Relaxed structures from a DFT study of gaseous Te(SiH3)Cl; name: chloro(silyl)tellurium

They can include metastable forms and fragments. An ion may have rearranged or come apart. Learned potentials proposed many of the starting structures.

The neutral form of Te(SiH3)Cl (1 Cl, 3 H, 1 Si and 1 Te atoms, singlet), relaxed in ωB97X-D3(BJ):
6
pbc="F F F"
Te 0.531 0.233 1.812
Si -0.345 0.382 -0.494
H -1.027 1.697 -0.559
H 0.766 0.32 -1.467
H -1.302 -0.718 -0.734
Cl 1.377 -1.914 1.443

The cation of Te(SiH3)Cl (1 Cl, 3 H, 1 Si and 1 Te atoms, charge +1, doublet), relaxed in ωB97X-D3(BJ):
6
pbc="F F F"
Te 0.502 0.462 1.752
Si -0.399 0.302 -0.648
H -1.02 1.621 -0.85
H 0.835 0.049 -1.408
H -1.328 -0.835 -0.544
Cl 1.41 -1.598 1.698

The anion of Te(SiH3)Cl (1 Cl, 3 H, 1 Si and 1 Te atoms, charge -1, doublet), relaxed in ωB97X-D3(BJ):
6
pbc="F F F"
Te 0.347 0.691 1.954
Si -0.281 0.329 -0.367
H -1.021 1.543 -0.857
H 0.874 0.176 -1.287
H -1.214 -0.807 -0.568
Cl 1.295 -1.932 1.124
